Relaxed structures: Pm-3m KMgF3(110) on Cmc21 Sr2Nb2O7(010)

1 cell of KMgF3(110) on 1 of Sr2Nb2O7(010), with [001] along [100]; the film is strained by +2.3% and +0.3% in the plane and −0.7% along its normal. The learned potential PET-MAD placed the film on the substrate, for up to three pairs of terminations. DFT then relaxed up to 6 Å on each side of the interface, with the rest of the substrate held and the rest of the film rigid, and the same atoms of each slab alone.

The interface (21 F, 7 K, 7 Mg, 8 Nb, 28 O and 8 Sr atoms), relaxed in r2SCAN+rVV10:
79
Lattice="3.9609 0 0 0 5.7132 0 0 0 60.48" pbc="T T F"
O 0.002 1.044 7.49
O 0.003 3.892 7.868
Sr 1.982 2.408 8.179
Nb 0.004 5.456 8.762
O 1.982 5.666 9.143
O 0.002 1.749 10.17
O 0.002 4.607 10.715
Nb 0.012 2.877 11.626
Sr 1.985 0.021 11.778
O 1.982 2.993 11.86
O 0 1.424 12.967
O 0 4.28 13.383
O 1.98 0.142 14.478
Sr 1.98 2.875 14.552
Nb 0 0.006 14.729
O 0 1.74 15.647
O 0 4.558 16.15
O 1.98 2.883 17.202
Nb 0 2.689 17.504
O 0 1.18 18.516
Sr 1.98 5.352 18.672
O 0 3.9 18.918
O 1.98 1.043 20.758
Sr 0 2.495 21.004
O 1.98 4.036 21.16
Nb 1.98 5.546 22.172
O 0 0.026 22.474
O 1.98 1.701 23.527
O 1.98 4.597 24.029
Nb 1.98 2.863 24.947
Sr 0 0.018 25.124
O 0 2.998 25.198
O 1.98 1.424 26.293
O 1.98 4.28 26.709
O 0 0.135 27.813
Sr 0.001 2.881 27.89
Nb 1.981 0.023 28.047
O 1.981 1.745 28.954
O 1.981 4.594 29.497
O 0.001 2.842 30.52
Nb 1.981 2.64 30.892
Sr 0.001 5.317 31.524
O 1.982 1.072 31.76
O 1.982 3.878 32.242
F 0.004 5.636 33.894
K 1.985 4.265 34.887
F 1.985 1.48 35.143
Mg 0.005 1.271 35.205
F 0.005 2.878 36.328
F 0.005 5.691 36.623
K 1.986 1.322 37.915
F 1.986 4.145 37.883
Mg 0.005 4.166 37.868
F 0.005 2.693 39.228
F 0.005 5.552 39.314
Mg 0.005 1.297 40.669
F 1.986 1.297 40.669
K 1.986 4.153 40.669
F 0.005 2.725 42.056
F 0.005 5.582 42.056
K 1.986 1.297 43.443
Mg 0.005 4.153 43.443
F 1.986 4.153 43.443
F 0.005 2.725 44.829
F 0.005 5.582 44.829
Mg 0.005 1.297 46.216
F 1.986 1.297 46.216
K 1.986 4.153 46.216
F 0.005 2.725 47.602
F 0.005 5.582 47.602
K 1.986 1.339 48.979
F 1.986 4.138 49.006
Mg 0.006 4.163 49.009
F 0.004 5.68 50.261
F 0.004 2.845 50.534
Mg 0.006 1.236 51.703
F 1.986 1.523 51.811
K 1.984 4.301 51.957
F 0.002 5.572 52.97

The strained slab of Pm-3m KMgF3(110) alone (21 F, 7 K and 7 Mg atoms), relaxed in r2SCAN+rVV10:
35
Lattice="3.9609 0 0 0 5.7132 0 0 0 33.6" pbc="T T F"
F 0.009 5.545 7.286
K 1.989 4.275 8.26
F 1.99 1.496 8.439
Mg 0.01 1.217 8.535
F 0.01 2.841 9.679
F 0.01 5.684 9.999
Mg 0.01 4.141 11.219
F 1.99 4.122 11.225
K 1.991 1.31 11.261
F 0.01 2.671 12.582
F 0.009 5.523 12.673
Mg 0.009 1.273 14.022
F 1.99 1.273 14.022
K 1.99 4.13 14.022
F 0.009 2.702 15.408
F 0.009 5.558 15.408
K 1.99 1.273 16.795
Mg 0.009 4.13 16.795
F 1.99 4.13 16.795
F 0.009 2.702 18.181
F 0.009 5.558 18.181
Mg 0.009 1.273 19.568
F 1.99 1.273 19.568
K 1.99 4.13 19.568
F 0.009 2.702 20.954
F 0.009 5.558 20.954
K 1.99 1.315 22.331
Mg 0.01 4.14 22.361
F 1.99 4.115 22.358
F 0.008 5.656 23.613
F 0.008 2.821 23.886
Mg 0.009 1.212 25.055
F 1.99 1.499 25.163
K 1.988 4.278 25.31
F 0.006 5.549 26.322
